Relaxed structures from a DFT study of Al substituting for Co at the coincidence interface of CoAl(110) with Si-terminated 3C-SiC(111)

They can include metastable forms and reference structures, such as a clean host or a free molecule. Learned potentials proposed many of the starting structures, and made any amorphous part.

A periodic cell (64 Al and 64 Co atoms), relaxed in r2SCAN:
128
Lattice="11.2928 0 0 0 11.2928 0 0 0 11.2928" pbc="T T T"
Co 0 0 0
Co 2.823 0 0.001
Co 5.646 0 0.001
Co 8.469 0 0.001
Co 0 2.823 0.001
Co 2.823 2.823 0.001
Co 5.646 2.823 0.001
Co 8.469 2.823 0
Co 0 5.647 0
Co 2.823 5.646 0.001
Co 5.646 5.646 0.001
Co 8.469 5.646 0.001
Co 0 8.47 0.001
Co 2.823 8.469 0.001
Co 5.646 8.469 0
Co 8.469 8.47 0.001
Al 1.411 1.411 1.412
Al 4.235 1.412 1.412
Al 7.058 1.412 1.412
Al 9.881 1.412 1.412
Al 1.411 4.235 1.412
Al 4.235 4.235 1.412
Al 7.058 4.235 1.412
Al 9.881 4.235 1.412
Al 1.411 7.058 1.412
Al 4.235 7.058 1.412
Al 7.058 7.058 1.412
Al 9.881 7.058 1.412
Al 1.411 9.881 1.412
Al 4.235 9.881 1.412
Al 7.058 9.881 1.412
Al 9.881 9.881 1.412
Co 0 0 2.824
Co 2.823 0 2.823
Co 5.646 0 2.824
Co 8.469 0 2.824
Co 0 2.823 2.824
Co 2.823 2.823 2.823
Co 5.646 2.823 2.824
Co 8.469 2.823 2.824
Co 0 5.646 2.824
Co 2.823 5.646 2.823
Co 5.646 5.646 2.824
Co 8.469 5.646 2.824
Co 0 8.47 2.824
Co 2.823 8.47 2.824
Co 5.646 8.47 2.824
Co 8.469 8.47 2.824
Al 1.411 1.412 4.235
Al 4.234 1.412 4.235
Al 7.058 1.412 4.235
Al 9.881 1.412 4.235
Al 1.411 4.235 4.235
Al 4.234 4.235 4.235
Al 7.058 4.235 4.235
Al 9.881 4.235 4.235
Al 1.411 7.058 4.235
Al 4.234 7.058 4.235
Al 7.058 7.058 4.235
Al 9.881 7.058 4.235
Al 1.411 9.881 4.235
Al 4.234 9.881 4.235
Al 7.058 9.881 4.235
Al 9.881 9.881 4.235
Co 0 0 5.647
Co 2.823 0 5.647
Co 5.646 0 5.647
Co 8.469 0 5.647
Co 0 2.823 5.647
Co 2.823 2.823 5.647
Co 5.646 2.823 5.647
Co 8.469 2.823 5.647
Co 0 5.646 5.647
Co 2.823 5.646 5.647
Co 5.646 5.646 5.647
Co 8.469 5.646 5.647
Co 0 8.47 5.647
Co 2.823 8.47 5.647
Co 5.646 8.47 5.647
Co 8.469 8.47 5.647
Al 1.411 1.411 7.059
Al 4.234 1.412 7.058
Al 7.058 1.412 7.059
Al 9.881 1.412 7.058
Al 1.411 4.235 7.059
Al 4.234 4.235 7.058
Al 7.058 4.235 7.059
Al 9.881 4.235 7.059
Al 1.411 7.058 7.059
Al 4.234 7.058 7.059
Al 7.058 7.058 7.059
Al 9.881 7.058 7.058
Al 1.411 9.881 7.059
Al 4.234 9.881 7.059
Al 7.058 9.881 7.059
Al 9.881 9.881 7.058
Co -0.001 0 8.47
Co 2.823 0 8.47
Co 5.646 0 8.47
Co 8.469 0 8.47
Co -0.001 2.823 8.47
Co 2.823 2.823 8.47
Co 5.646 2.823 8.47
Co 8.469 2.823 8.47
Co -0.001 5.646 8.47
Co 2.823 5.646 8.47
Co 5.646 5.646 8.47
Co 8.469 5.646 8.47
Co 0 8.47 8.47
Co 2.823 8.469 8.47
Co 5.646 8.47 8.47
Co 8.469 8.47 8.47
Al 1.411 1.412 9.882
Al 4.234 1.412 9.882
Al 7.058 1.411 9.882
Al 9.881 1.411 9.882
Al 1.411 4.235 9.882
Al 4.234 4.235 9.882
Al 7.058 4.235 9.882
Al 9.881 4.235 9.882
Al 1.411 7.058 9.882
Al 4.234 7.058 9.882
Al 7.058 7.058 9.882
Al 9.881 7.058 9.882
Al 1.411 9.881 9.882
Al 4.234 9.881 9.882
Al 7.058 9.881 9.882
Al 9.881 9.881 9.882

A periodic cell (65 Al and 63 Co atoms), relaxed in r2SCAN:
128
Lattice="11.2928 0 0 0 11.2928 0 0 0 11.2928" pbc="T T T"
Co 0.001 2.789 0.002
Co 2.831 2.826 0.002
Co 5.646 2.819 0.002
Co 8.462 2.826 0.002
Co 0 5.641 0.002
Co 2.825 5.641 0.002
Co 5.647 5.641 0.002
Co 8.469 5.641 0.002
Co 0 8.494 0.002
Co 2.831 8.456 0.002
Co 5.647 8.463 0.002
Co 8.462 8.456 0.002
Al 0 11.287 0.002
Co 2.794 11.287 0.002
Co 5.646 11.288 0.002
Co 8.499 11.288 0.002
Al 4.239 1.403 1.411
Al 7.054 1.404 1.411
Al 1.409 4.234 1.411
Al 4.238 4.232 1.415
Al 7.056 4.232 1.415
Al 9.884 4.234 1.411
Al 1.409 7.049 1.411
Al 7.056 7.05 1.415
Al 9.884 7.049 1.411
Al 4.238 7.05 1.415
Al 4.239 9.879 1.411
Al 7.054 9.879 1.411
Al 1.466 1.46 1.468
Al 9.828 1.46 1.468
Al 1.466 9.822 1.467
Al 9.827 9.822 1.468
Co 0 2.826 2.833
Co 2.839 2.833 2.841
Co 5.646 2.82 2.827
Co 8.454 2.833 2.841
Co 0 5.641 2.826
Co 2.825 5.641 2.827
Co 5.647 5.641 2.826
Co 8.468 5.641 2.827
Co 2.839 8.449 2.841
Co 8.454 8.449 2.841
Co 0 8.456 2.833
Co 5.647 8.463 2.827
Co 0 11.287 2.796
Co 2.831 11.287 2.833
Co 5.647 11.288 2.826
Co 8.462 11.288 2.833
Al 1.409 1.403 4.241
Al 4.238 1.407 4.24
Al 7.056 1.407 4.24
Al 9.884 1.404 4.241
Al 1.413 4.232 4.239
Al 4.239 4.234 4.241
Al 7.054 4.234 4.241
Al 9.88 4.232 4.239
Al 1.413 7.05 4.239
Al 4.239 7.048 4.241
Al 7.054 7.048 4.241
Al 9.88 7.05 4.239
Al 1.409 9.879 4.241
Al 4.238 9.875 4.24
Al 7.055 9.875 4.24
Al 9.884 9.879 4.241
Co 0 2.819 5.649
Co 2.825 2.82 5.649
Co 5.646 2.818 5.649
Co 8.468 2.82 5.648
Co 0 5.641 5.649
Co 2.824 5.641 5.649
Co 5.647 5.641 5.649
Co 8.469 5.641 5.648
Co 0 8.463 5.649
Co 2.825 8.463 5.649
Co 5.647 8.464 5.649
Co 8.468 8.462 5.649
Co 0 11.288 5.649
Co 2.825 11.288 5.649
Co 5.646 11.288 5.649
Co 8.469 11.288 5.648
Al 1.409 1.403 7.056
Al 4.238 1.407 7.058
Al 7.056 1.407 7.057
Al 9.884 1.404 7.056
Al 1.413 4.232 7.058
Al 4.239 4.234 7.056
Al 7.054 4.234 7.056
Al 9.88 4.232 7.058
Al 1.413 7.05 7.058
Al 4.239 7.048 7.056
Al 7.054 7.048 7.056
Al 9.88 7.05 7.058
Al 1.409 9.879 7.056
Al 4.238 9.875 7.058
Al 7.055 9.875 7.057
Al 9.884 9.879 7.056
Co 0 2.826 8.464
Co 2.839 2.833 8.456
Co 5.646 2.82 8.47
Co 8.454 2.833 8.456
Co 0 5.641 8.471
Co 2.825 5.641 8.47
Co 5.646 5.641 8.471
Co 8.468 5.641 8.47
Co 2.839 8.449 8.456
Co 8.454 8.449 8.456
Co 0 8.456 8.464
Co 5.647 8.462 8.47
Co 0 11.288 8.501
Co 2.831 11.288 8.464
Co 5.646 11.288 8.47
Co 8.462 11.288 8.464
Al 1.466 1.46 9.829
Al 9.828 1.46 9.83
Al 1.466 9.822 9.829
Al 9.827 9.822 9.829
Al 4.239 1.404 9.886
Al 7.054 1.404 9.886
Al 1.409 4.234 9.886
Al 4.237 4.232 9.882
Al 7.056 4.232 9.882
Al 9.884 4.234 9.886
Al 1.409 7.049 9.886
Al 7.056 7.05 9.882
Al 9.884 7.049 9.886
Al 4.237 7.05 9.882
Al 4.239 9.879 9.886
Al 7.054 9.879 9.886

A periodic cell (57 Al, 44 C, 55 Co and 44 Si atoms), relaxed in r2SCAN with the first 38 atoms held:
200
Lattice="0 7.9847 0 -11.2921 0 0 0.1708 -0.1294 24.3483" pbc="T T T"
Si 0.105 0.045 20.865
Si -2.944 0.818 20.909
Si -6.07 1.523 20.889
Si -9.134 2.209 20.886
Si -0.865 2.932 20.891
Si -3.974 3.649 20.881
Si -7.078 4.422 20.903
Si -10.122 5.13 20.873
Si -1.914 5.816 20.918
Si -8.123 7.303 20.899
Si -5.025 6.6 21.01
C -8.781 3.946 21.422
C -7.77 1.037 21.523
C -10.834 1.752 21.477
C -2.584 2.525 21.512
C -5.688 3.203 21.549
C -0.515 4.695 21.541
C -9.86 6.859 21.543
C -1.639 7.537 21.529
C -4.68 0.401 21.557
C -6.773 6.158 21.57
C -3.655 5.357 21.682
Al -9.372 -0.124 23.339
Co -5.13 1.89 23.32
Co -10.761 5.861 23.276
Co -2.365 6.054 23.301
Al -6.524 7.85 23.35
Al -3.747 -0.022 23.426
Al -0.927 0.012 23.413
Co -7.895 1.794 23.425
Al -9.284 3.845 23.379
Al -6.412 3.842 23.447
Al -0.85 3.897 23.417
Al -3.637 3.96 23.441
Co -7.697 5.817 23.408
Co -10.766 1.88 23.47
Co -2.351 2.011 23.466
Co -5.023 5.9 23.478
Co -10.906 -0.006 1.028
Co -5.28 0.027 1.043
Co -2.45 0.048 1.047
Al -9.492 1.989 1.016
Al -6.666 1.987 1.021
Al -3.866 2.024 1.041
Al -1.037 2.029 1.038
Co -10.902 4.018 1.026
Co -8.069 3.97 1.026
Al -9.484 5.985 0.955
Al -6.65 5.987 1.049
Al -3.838 6.029 1.048
Al -1.032 6.029 0.973
Co -8.09 7.966 1.037
Co -5.234 3.983 1.064
Co -2.43 4.053 1.068
Al -9.488 -0.015 3.009
Al -6.672 -0.01 3.026
Al -3.847 0.002 3.033
Al -1.015 -0.003 3.016
Co -10.898 1.993 3.022
Co -8.079 1.984 3.026
Co -5.255 1.988 3.037
Co -2.429 1.997 3.038
Al -9.485 3.985 3.009
Al -6.665 3.979 3.026
Al -3.836 3.993 3.039
Al -1.012 4 3.021
Co -10.893 5.983 3.001
Co -8.078 5.97 3.018
Co -5.252 5.983 3.037
Co -2.425 6 3.024
Co -10.892 -0.021 5.006
Co -8.071 -0.025 5.015
Co -5.249 -0.024 5.024
Co -2.423 -0.022 5.019
Al -9.481 1.972 5.013
Al -6.657 1.973 5.022
Al -3.838 1.974 5.028
Al -1.014 1.973 5.016
Co -10.89 3.967 5.007
Co -8.069 3.969 5.016
Co -5.247 3.972 5.022
Co -2.423 3.971 5.018
Al -9.481 5.964 5.005
Al -6.661 5.965 5.019
Al -3.833 5.969 5.021
Al -1.007 5.968 5.006
Al -6.65 -0.033 7.013
Al -3.827 -0.035 7.015
Co -10.893 1.95 7.003
Co -8.06 1.962 7.003
Co -5.243 1.961 7.025
Co -2.422 1.953 7.017
Al -3.829 3.948 7.015
Al -9.479 3.958 7
Al -6.651 3.955 7.013
Al -1.003 3.95 7
Co -10.885 5.944 6.984
Co -5.241 5.95 7.015
Co -2.418 5.943 7.004
Co -8.06 5.954 7.014
Al -9.478 7.94 7.002
Al -1.004 7.938 7.004
Co -8.056 -0.034 8.987
Co -5.229 -0.031 8.984
Al -9.493 1.943 8.959
Al -1.014 1.922 9.012
Co -10.89 3.924 8.98
Co -5.235 3.931 8.998
Co -2.4 3.913 8.986
Co -8.061 3.951 8.982
Al -9.461 5.935 9.014
Al -6.645 5.949 9.041
Al -3.827 5.937 9.014
Al -0.978 5.925 8.994
Co -10.882 7.912 8.991
Co -2.403 7.922 8.987
Al -6.668 1.949 9.061
Al -3.803 1.934 9.078
Al -9.4 4.034 10.949
Co -2.379 5.897 10.947
Al -6.615 -0.021 10.986
Co -8.373 1.941 11.021
Al -6.648 3.906 10.958
Al -3.819 3.959 10.957
Al -1.043 4.029 10.976
Co -10.803 5.872 11.048
Co -5.211 5.963 11.009
Al -9.409 7.795 10.956
Al -1.031 7.762 11.004
Al -3.812 7.898 10.999
Co -5.271 1.939 11.061
Co -7.964 5.974 11.133
Co -2.24 1.86 11.187
Al -10.885 1.873 11.306
Si -1.99 5.766 13.224
Si -5.97 1.418 13.269
Si -8.999 2.118 13.267
Si -10.2 5.076 13.282
Si -5.005 6.428 13.281
Si -8.043 7.107 13.342
Si -2.894 0.706 13.35
Si -0.956 2.842 13.395
Si -4.02 3.54 13.427
Si -7.088 4.383 13.394
Si -11.138 7.885 13.378
C -4.631 0.19 13.945
C -7.693 0.887 13.941
C -10.798 1.67 13.912
C -5.74 3.13 14.017
C -8.804 3.858 13.955
C -0.605 4.578 13.953
C -3.649 5.274 14.005
C -9.779 6.74 14.017
C -1.578 7.459 13.981
C -2.639 2.392 14.064
C -6.685 6.032 14.08
Si -10.814 1.679 15.842
Si -4.652 0.209 15.857
Si -7.722 0.93 15.851
Si -2.618 2.398 15.924
Si -5.709 3.133 15.898
Si -8.785 3.856 15.851
Si -0.578 4.576 15.852
Si -3.638 5.297 15.884
Si -6.7 6.03 15.923
Si -9.791 6.746 15.889
Si -1.585 7.472 15.87
C -9.455 0.49 16.473
C -1.237 1.213 16.487
C -4.339 1.935 16.506
C -7.422 2.662 16.484
C -10.496 3.397 16.47
C -2.277 4.119 16.515
C -5.345 4.844 16.54
C -8.429 5.562 16.511
C -0.227 6.287 16.491
C -3.298 7.017 16.514
C -6.363 7.748 16.526
Si -9.465 0.504 18.365
Si -1.241 1.23 18.377
Si -4.332 1.944 18.391
Si -7.415 2.674 18.374
Si -10.482 3.403 18.364
Si -2.266 4.125 18.388
Si -5.344 4.859 18.415
Si -8.433 5.574 18.387
Si -0.23 6.294 18.376
Si -3.301 7.029 18.411
Si -6.373 7.759 18.413
C 0.103 0.032 18.984
C -2.958 0.769 19.011
C -6.048 1.496 19.011
C -9.124 2.214 18.983
C -0.899 2.955 18.997
C -3.983 3.67 19.015
C -7.055 4.392 19.016
C -10.153 5.126 18.99
C -1.947 5.833 19.03
C -8.109 7.299 19.011
C -5.01 6.573 19.087

A periodic cell (57 Al, 44 C, 55 Co and 44 Si atoms), relaxed in r2SCAN with the first 38 atoms held:
200
Lattice="0 7.9847 0 -11.2921 0 0 0.1708 -0.1294 24.3483" pbc="T T T"
Si 0.105 0.045 20.865
Si -2.944 0.818 20.909
Si -6.07 1.523 20.889
Si -9.134 2.209 20.886
Si -0.865 2.932 20.891
Si -3.974 3.649 20.881
Si -7.078 4.422 20.903
Si -10.122 5.13 20.873
Si -1.914 5.816 20.918
Si -8.123 7.303 20.899
Si -5.025 6.6 21.01
C -8.781 3.946 21.422
C -7.77 1.037 21.523
C -10.834 1.752 21.477
C -2.584 2.525 21.512
C -5.688 3.203 21.549
C -0.515 4.695 21.541
C -9.86 6.859 21.543
C -1.639 7.537 21.529
C -4.68 0.401 21.557
C -6.773 6.158 21.57
C -3.655 5.357 21.682
Al -9.372 -0.124 23.339
Co -5.13 1.89 23.32
Co -10.761 5.861 23.276
Co -2.365 6.054 23.301
Al -6.524 7.85 23.35
Al -3.747 -0.022 23.426
Al -0.927 0.012 23.413
Co -7.895 1.794 23.425
Al -9.284 3.845 23.379
Al -6.412 3.842 23.447
Al -0.85 3.897 23.417
Al -3.637 3.96 23.441
Co -7.697 5.817 23.408
Co -10.766 1.88 23.47
Co -2.351 2.011 23.466
Co -5.023 5.9 23.478
Co -10.916 0.019 1.031
Co -8.102 0.008 1.038
Co -5.291 0.054 1.042
Co -2.46 0.074 1.048
Al -9.502 2.015 1.018
Al -6.677 2.013 1.024
Al -3.876 2.051 1.039
Al -1.045 2.055 1.038
Co -10.912 4.043 1.027
Co -8.079 3.995 1.027
Al -9.493 6.009 0.955
Al -6.662 6.015 1.05
Al -3.848 6.056 1.049
Al -1.04 6.054 0.973
Co -5.245 4.011 1.065
Co -2.44 4.081 1.067
Al -9.509 0.034 3.012
Al -6.694 0.039 3.027
Al -1.033 0.046 3.018
Al -3.867 0.052 3.032
Co -10.917 2.042 3.026
Co -8.101 2.034 3.03
Co -5.277 2.038 3.037
Co -2.447 2.047 3.037
Al -9.505 4.035 3.011
Al -6.687 4.028 3.027
Al -3.856 4.043 3.039
Al -1.03 4.049 3.022
Co -10.912 6.031 3.004
Co -8.1 6.019 3.02
Co -5.274 6.034 3.037
Co -2.443 6.049 3.024
Co -10.919 0.05 5.014
Co -8.104 0.046 5.019
Co -5.282 0.048 5.023
Co -2.45 0.053 5.017
Al -9.511 2.044 5.02
Al -6.694 2.044 5.023
Al -3.866 2.045 5.024
Al -1.039 2.046 5.02
Co -10.918 4.042 5.014
Co -8.103 4.041 5.019
Co -5.281 4.042 5.021
Co -2.449 4.042 5.017
Al -9.512 6.037 5.012
Al -6.695 6.036 5.02
Al -3.863 6.04 5.017
Al -1.033 6.041 5.01
Al -9.516 0.056 7.015
Al -6.694 0.056 7.015
Al -3.866 0.05 7.007
Al -1.045 0.05 7.01
Co -10.925 2.047 7.014
Co -2.456 2.046 7.017
Co -8.107 2.054 7.018
Co -5.288 2.051 7.011
Al -9.516 4.049 7.012
Al -6.699 4.045 7.013
Al -3.866 4.044 7.004
Al -1.043 4.047 7.004
Co -10.918 6.047 7.009
Co -8.107 6.046 7.019
Co -5.285 6.039 7.011
Co -2.453 6.04 6.989
Co -2.46 0.035 8.994
Co -10.932 0.065 9.01
Co -8.106 0.08 8.988
Co -5.276 0.059 8.981
Al -3.877 2.039 9.005
Al -1.061 2.049 9.011
Al -9.556 2.061 9.044
Co -5.285 4.042 8.984
Co -2.458 4.041 8.977
Co -10.93 4.055 8.984
Co -8.118 4.059 8.992
Al -3.867 6.046 8.996
Al -1.023 6.044 8.998
Al -6.71 6.055 9.035
Al -6.694 2.053 9.052
Al -9.503 6.057 9.056
Al -3.93 4.176 10.94
Al -9.497 0.092 10.984
Al -6.684 0.085 10.988
Co -8.234 2.067 10.998
Al -9.514 4.029 10.984
Al -6.708 4.029 10.951
Al -0.992 4.173 10.961
Co -2.388 5.992 10.963
Co -5.293 6.065 10.99
Al -3.898 7.902 11.025
Al -1.031 7.896 10.986
Co -5.225 2.023 11.061
Co 0.039 2.064 11.14
Co -10.812 6.055 11.107
Co -8.07 6.109 11.108
Al -2.518 2.032 11.338
Si -8.999 2.065 13.214
Si -1.949 5.711 13.229
Si -5.953 1.376 13.285
Si -0.773 2.764 13.339
Si -10.159 5.058 13.31
Si -5.011 6.38 13.273
Si -8.031 7.073 13.335
Si -2.906 0.565 13.43
Si -3.977 3.499 13.409
Si -7.068 4.314 13.405
Si -11.1 7.825 13.383
C -7.671 0.851 13.937
C -8.788 3.807 13.95
C -0.561 4.518 13.947
C -4.638 0.13 13.982
C -10.727 1.58 13.963
C -2.556 2.325 13.955
C -5.694 3.084 14.014
C -3.626 5.232 13.989
C -1.539 7.393 14.001
C -6.679 5.977 14.077
C -9.747 6.702 14.052
Si -7.704 0.895 15.848
Si -8.767 3.817 15.848
Si -0.55 4.536 15.845
Si -4.645 0.167 15.874
Si -10.776 1.628 15.86
Si -2.579 2.359 15.87
Si -5.68 3.097 15.895
Si -3.62 5.261 15.874
Si -6.687 5.993 15.922
Si -9.766 6.71 15.911
Si -1.557 7.43 15.887
C -9.425 0.45 16.497
C -1.216 1.179 16.482
C -4.303 1.902 16.485
C -7.398 2.63 16.478
C -10.476 3.358 16.475
C -2.257 4.079 16.49
C -5.326 4.811 16.535
C -8.409 5.522 16.519
C -0.206 6.246 16.501
C -3.279 6.98 16.515
C -6.351 7.712 16.535
Si -9.448 0.482 18.376
Si -1.233 1.212 18.373
Si -4.312 1.925 18.381
Si -7.4 2.654 18.371
Si -10.469 3.383 18.365
Si -2.254 4.101 18.376
Si -5.331 4.839 18.412
Si -8.419 5.551 18.392
Si -0.218 6.272 18.381
Si -3.29 7.006 18.412
Si -6.364 7.737 18.418
C 0.112 0.015 18.984
C -2.948 0.75 19.01
C -6.033 1.479 19.005
C -9.111 2.197 18.986
C -0.89 2.938 18.994
C -3.971 3.653 19.01
C -7.042 4.373 19.017
C -10.141 5.108 18.993
C -1.938 5.811 19.027
C -8.097 7.278 19.019
C -5 6.554 19.088

A periodic cell (57 Al, 44 C, 55 Co and 44 Si atoms), relaxed in r2SCAN with the first 38 atoms held:
200
Lattice="0 7.9847 0 -11.2921 0 0 0.1708 -0.1294 24.3483" pbc="T T T"
Si 0.105 0.045 20.865
Si -2.944 0.818 20.909
Si -6.07 1.523 20.889
Si -9.134 2.209 20.886
Si -0.865 2.932 20.891
Si -3.974 3.649 20.881
Si -7.078 4.422 20.903
Si -10.122 5.13 20.873
Si -1.914 5.816 20.918
Si -8.123 7.303 20.899
Si -5.025 6.6 21.01
C -8.781 3.946 21.422
C -7.77 1.037 21.523
C -10.834 1.752 21.477
C -2.584 2.525 21.512
C -5.688 3.203 21.549
C -0.515 4.695 21.541
C -9.86 6.859 21.543
C -1.639 7.537 21.529
C -4.68 0.401 21.557
C -6.773 6.158 21.57
C -3.655 5.357 21.682
Al -9.372 -0.124 23.339
Co -5.13 1.89 23.32
Co -10.761 5.861 23.276
Co -2.365 6.054 23.301
Al -6.524 7.85 23.35
Al -3.747 -0.022 23.426
Al -0.927 0.012 23.413
Co -7.895 1.794 23.425
Al -9.284 3.845 23.379
Al -6.412 3.842 23.447
Al -0.85 3.897 23.417
Al -3.637 3.96 23.441
Co -7.697 5.817 23.408
Co -10.766 1.88 23.47
Co -2.351 2.011 23.466
Co -5.023 5.9 23.478
Co -10.914 0.006 1.03
Co -8.099 -0.006 1.037
Co -5.289 0.04 1.042
Co -2.458 0.06 1.047
Al -9.5 2.001 1.017
Al -6.675 2 1.023
Al -3.874 2.037 1.04
Al -1.044 2.041 1.038
Co -10.91 4.03 1.026
Co -8.078 3.982 1.026
Al -9.492 5.996 0.954
Al -6.659 6 1.049
Al -3.846 6.041 1.048
Al -1.039 6.04 0.973
Co -5.243 3.997 1.064
Co -2.438 4.066 1.067
Al -9.506 0.008 3.01
Al -6.69 0.013 3.025
Al -3.862 0.027 3.031
Al -1.03 0.02 3.017
Co -10.914 2.016 3.025
Co -8.098 2.007 3.027
Co -5.272 2.012 3.037
Co -2.443 2.021 3.038
Al -9.502 4.009 3.01
Al -6.682 4.001 3.026
Al -3.851 4.016 3.038
Al -1.027 4.023 3.022
Co -10.91 6.006 3.001
Co -8.097 5.994 3.017
Co -5.269 6.007 3.035
Co -2.44 6.023 3.023
Co -10.916 0.012 5.012
Co -8.099 0.007 5.012
Co -5.273 0.011 5.02
Co -2.445 0.014 5.019
Al -9.509 2.006 5.018
Al -6.685 2.006 5.021
Al -3.859 2.008 5.028
Al -1.036 2.008 5.022
Co -10.916 4.003 5.013
Co -8.098 4.004 5.015
Co -5.271 4.004 5.02
Co -2.444 4.005 5.018
Al -9.508 5.998 5.007
Al -6.687 5.998 5.014
Al -3.853 6.003 5.015
Al -1.032 6.003 5.007
Al -9.51 0.009 7.01
Al -6.689 0.012 7.008
Al -3.857 0.009 7.007
Al -1.039 0.006 7.009
Co -10.927 1.999 7.021
Co -8.1 2 7.001
Co -5.273 2.006 7.019
Co -2.447 1.998 7.028
Al -9.509 3.994 7.008
Al -6.691 3.993 7.009
Al -3.859 3.993 7.011
Al -1.039 3.994 7.005
Co -10.924 5.996 6.994
Co -8.099 5.995 7.007
Co -5.266 5.992 6.992
Co -2.445 5.99 7
Co -10.932 -0.005 9
Co -8.099 0.005 9.001
Co -5.265 0.012 8.963
Co -2.446 -0.017 8.984
Al -9.54 1.995 9.011
Al -6.692 2 9.027
Co -10.932 3.995 8.979
Co -8.107 4.003 9
Co -5.277 3.99 8.986
Co -2.443 3.977 8.979
Al -9.518 5.993 8.986
Al -6.669 5.997 8.974
Al -3.859 5.99 9.009
Al -1.013 5.985 9.019
Al -3.845 1.987 9.061
Al -1.06 1.984 9.077
Al -3.866 4.052 10.943
Co -2.379 5.95 10.944
Al -9.556 0.091 10.969
Al -6.626 0.098 10.975
Co -8.23 2.005 10.998
Al -9.59 3.885 10.953
Al -6.643 3.887 10.982
Al -1.058 4.037 10.986
Co -5.3 6.022 10.965
Al -3.866 7.911 10.992
Al -1.075 7.905 11.014
Co -11.079 1.99 11.128
Co -5.258 1.983 11.055
Co -10.752 5.976 11.07
Co -2.487 1.922 11.183
Al -8.04 5.994 11.233
Si -9.016 2.098 13.226
Si -1.956 5.74 13.203
Si -2.884 0.675 13.344
Si -5.95 1.405 13.285
Si -0.843 2.763 13.308
Si -10.171 5.065 13.312
Si -5.003 6.405 13.251
Si -3.963 3.494 13.412
Si -7.053 4.319 13.428
Si -11.097 7.866 13.386
Si -8.024 7.172 13.464
C -4.616 0.163 13.94
C -0.575 4.532 13.924
C -7.67 0.925 13.985
C -10.748 1.619 13.957
C -2.567 2.36 14.024
C -5.686 3.104 14.031
C -8.789 3.834 13.956
C -3.628 5.248 13.97
C -1.55 7.437 13.959
C -6.677 6.005 14.077
C -9.755 6.724 14.052
Si -0.56 4.551 15.831
Si -4.635 0.191 15.851
Si -7.705 0.935 15.877
Si -10.787 1.654 15.858
Si -2.582 2.377 15.896
Si -5.678 3.115 15.906
Si -8.772 3.839 15.854
Si -3.621 5.277 15.862
Si -6.685 6.011 15.926
Si -9.774 6.73 15.916
Si -1.563 7.458 15.861
C -9.432 0.473 16.498
C -1.218 1.193 16.489
C -4.308 1.916 16.497
C -7.399 2.661 16.497
C -10.481 3.38 16.474
C -2.26 4.101 16.497
C -5.324 4.831 16.537
C -8.412 5.544 16.519
C -0.216 6.266 16.487
C -3.28 6.998 16.499
C -6.346 7.734 16.527
Si -9.452 0.494 18.377
Si -1.233 1.219 18.376
Si -4.315 1.933 18.386
Si -7.402 2.67 18.381
Si -10.474 3.395 18.365
Si -2.256 4.114 18.378
Si -5.33 4.851 18.413
Si -8.422 5.564 18.393
Si -0.224 6.283 18.374
Si -3.29 7.018 18.404
Si -6.361 7.749 18.415
C 0.111 0.022 18.985
C -2.949 0.758 19.011
C -6.036 1.489 19.009
C -9.114 2.208 18.987
C -0.892 2.946 18.995
C -3.972 3.662 19.012
C -7.043 4.387 19.021
C -10.145 5.119 18.991
C -1.94 5.822 19.027
C -8.097 7.29 19.016
C -4.999 6.565 19.085
